Relaxed crystal structures

CdIn4P4S (R3m), relaxed in HSE06:
{"group": "R3m", "cell": {"a": 4.17, "c": 51.17}, "sites": [["Cd", "3a", 0, 0, 0], ["In", "3a", 0, 0, 0.1988], ["In", "3a", 0, 0, 0.3989], ["In", "3a", 0, 0, 0.5984], ["In", "3a", 0, 0, 0.7988], ["P", "3a", 0, 0, 0.0492], ["P", "3a", 0, 0, 0.2491], ["P", "3a", 0, 0, 0.4492], ["P", "3a", 0, 0, 0.8491], ["S", "3a", 0, 0, 0.6473]]}

AgMg2InSe4 (Pmn21), relaxed in HSE06:
{"group": "Pmn2_1", "cell": {"a": 8.606, "b": 7.313, "c": 6.952}, "sites": [["Mg", "4b", 0.2509, 0.3322, 0], ["Ag", "2a", 0, 0.8372, 0.0037], ["In", "2a", 0, 0.1733, 0.5004], ["Se", "4b", 0.246, 0.3366, 0.372], ["Se", "2a", 0, 0.8351, 0.3886], ["Se", "2a", 0, 0.183, 0.8741]]}

CuInTe2 (P-4m2), relaxed in HSE06:
{"group": "P-4m2", "cell": {"a": 4.425, "c": 6.241}, "sites": [["Cu", "1a", 0, 0, 0], ["In", "1c", 0.5, 0.5, 0.5], ["Te", "2g", 0, 0.5, 0.2223]]}
